Relaxed structures from a DFT study of N on O's site in amorphous InGaZnO4

They can include metastable forms and reference structures, such as a clean host or a free molecule. Learned potentials proposed many of the starting structures, and made any amorphous part.

A periodic cell (Ga24In24NO95Zn24, charge -1), relaxed in HSE06:
168
Lattice="12.9318 0 0 0 12.9318 0 0 0 12.9318" pbc="T T T"
O 10.517 7.772 0.002
O 11.103 1.663 0.128
In 7.802 3.539 0.126
Zn 2.748 9.699 0.217
O 0.175 6.319 0.336
O 4.476 8.735 0.252
In 6.338 7.276 0.383
O 7.941 1.414 0.509
Zn 11.209 6.045 0.453
O 1.831 11.687 0.472
O 2.449 1.463 0.594
O 7.875 5.676 0.59
Ga 3.313 5.431 0.748
O 5.03 0.983 0.878
Ga 1.466 2.998 0.851
Ga 0.235 10.822 1.048
O 1.169 9.198 1.111
In 5.618 10.233 1.196
O 4.969 5.86 1.323
In 11.025 3.254 1.528
Ga 0.645 7.555 1.609
Ga 8.678 11.614 1.581
Zn 10.47 8.653 1.718
Zn 2.758 12.83 1.756
O 2.317 4.289 1.907
O 6.848 11.851 1.945
O 0.053 2.693 1.991
O 8.918 3.397 1.987
O 6.755 8.677 1.996
O 10.868 5.327 2.27
O 9.55 10.202 2.371
O 4.082 11.321 2.364
In 8.747 5.5 2.499
O 1.978 6.678 2.508
O 9.623 12.906 2.505
In 8.396 1.547 2.773
O 12.211 8.106 2.771
O 12.63 11.117 2.768
In 5.31 0.154 2.966
Zn 5.342 5.443 3.106
O 9.4 7.464 3.062
O 6.447 1.846 3.268
O 3.118 0.81 3.406
Ga 1.492 4.995 3.43
Zn 10.9 11.716 3.449
In 8.057 8.997 3.558
Ga 12.925 2.346 3.82
O 11.123 2.733 3.823
O 7.151 5.086 3.803
Zn 0.397 9.632 3.812
In 11.192 6.605 3.949
Ga 2.926 7.411 3.926
O 2.384 9.121 3.856
Zn 3.272 2.654 4.002
Ga 3.636 10.499 3.992
O 4.694 7.022 4.062
O 1.483 3.319 4.294
O 4.571 3.987 4.253
O 12.865 5.457 4.402
O 5.242 9.77 4.412
O 0.274 0.74 4.629
In 6.46 3.216 4.828
O 9.505 5.201 4.925
O 2.398 5.88 4.943
Ga 2.012 0.28 4.982
O 8.533 2.292 5.013
O 8.207 10.388 5.005
O 5.415 12.535 4.996
Ga 10.041 3.375 5.131
O 2.612 11.506 5.117
O 7.269 7.633 5.264
O 10.687 11.995 5.322
Ga 5.451 8.231 5.392
Ga 7.697 5.816 5.557
Zn 6.465 11.021 5.625
O 0.203 9.644 5.707
Zn 4.265 5.555 5.766
O 3.069 1.521 5.908
O 11.241 7.256 5.932
Ga 0.886 5.477 6.029
O 6.242 4.857 6.311
Zn 12.094 12.867 6.262
Ga 9.393 11.157 6.375
Zn 8.05 1.228 6.633
O 4.349 7.392 6.602
Zn 1.565 10.739 6.617
In 4.824 0.597 6.682
O 6.258 2.156 6.668
Ga 12.584 8.267 6.713
O 10.597 3.609 6.843
O 7.805 12.217 6.823
O 0.673 3.904 6.927
O 6.006 9.483 6.952
O 0.974 12.603 7.005
In 10.44 5.708 7.064
O 0.789 6.836 7.219
O 9.561 9.466 7.222
O 3.498 4.549 7.307
O 8.477 6.231 7.281
In 7.843 8.441 7.259
In 2.354 2.773 7.377
In 5.355 3.716 7.975
O 2.497 9.915 8.04
O 10.331 11.787 8.009
O 11.76 1.169 8.057
In 4.243 8.809 8.104
In 12.145 3.309 8.327
O 4.161 1.951 8.369
O 5.229 12.444 8.384
O 12.337 8.748 8.459
O 8.509 1.175 8.632
O 11.544 5.357 8.733
Zn 10.731 9.962 8.74
Zn 2.911 5.742 8.815
Ga 10.242 0.441 8.909
In 7.232 12.234 8.882
In 0.564 0.183 8.988
O 7.116 7.655 9.021
O 1.267 2.311 9.091
Zn 12.817 6.726 9.085
Zn 7.826 5.869 9.192
O 3.084 7.508 9.363
O 6.695 4.175 9.518
In 1.222 9.474 9.629
O 0.117 11.235 9.745
Ga 4.497 0.703 9.765
O 4.002 4.391 9.863
O 7.701 10.558 9.873
Zn 7.521 2.301 9.997
O 5.076 9.302 10.016
O 1.289 5.333 10.156
O 3.17 12.354 10.233
O 11.358 3.024 10.254
Ga 6.864 8.928 10.318
O 6.334 0.741 10.514
O 9.222 5.748 10.534
O 10.458 9.879 10.637
O 10.426 0.162 10.698
In 2.242 3.452 10.698
O 0.205 7.848 10.809
Zn 4.194 10.833 10.862
Ga 10.099 4.192 10.955
Ga 5.422 4.664 10.981
O 0.265 0.622 11.089
O 3.614 1.751 11.146
Zn 11.615 11.587 11.075
In 3.958 7.837 11.226
O 2.625 9.609 11.223
O 8.739 2.953 11.294
O 5.533 6.412 11.46
Ga 12.177 2.078 11.638
Ga 1.06 6.427 11.644
Zn 8.784 10.224 11.582
Zn 11.664 8.846 11.734
In 2.12 0.194 11.846
Zn 8.905 7.111 11.875
N 7.618 8.552 11.994
O 0.67 3.21 12.133
O 5.878 3.378 12.234
Zn 9.528 0.809 12.324
O 5.36 11.336 12.351
O 2.68 6.664 12.46
In 6.561 0.042 12.638
O 3.29 3.9 12.594
O 10.679 4.4 12.67
O 11.926 10.592 12.727
O 8.586 11.845 12.687
Ga 4.319 2.338 12.798
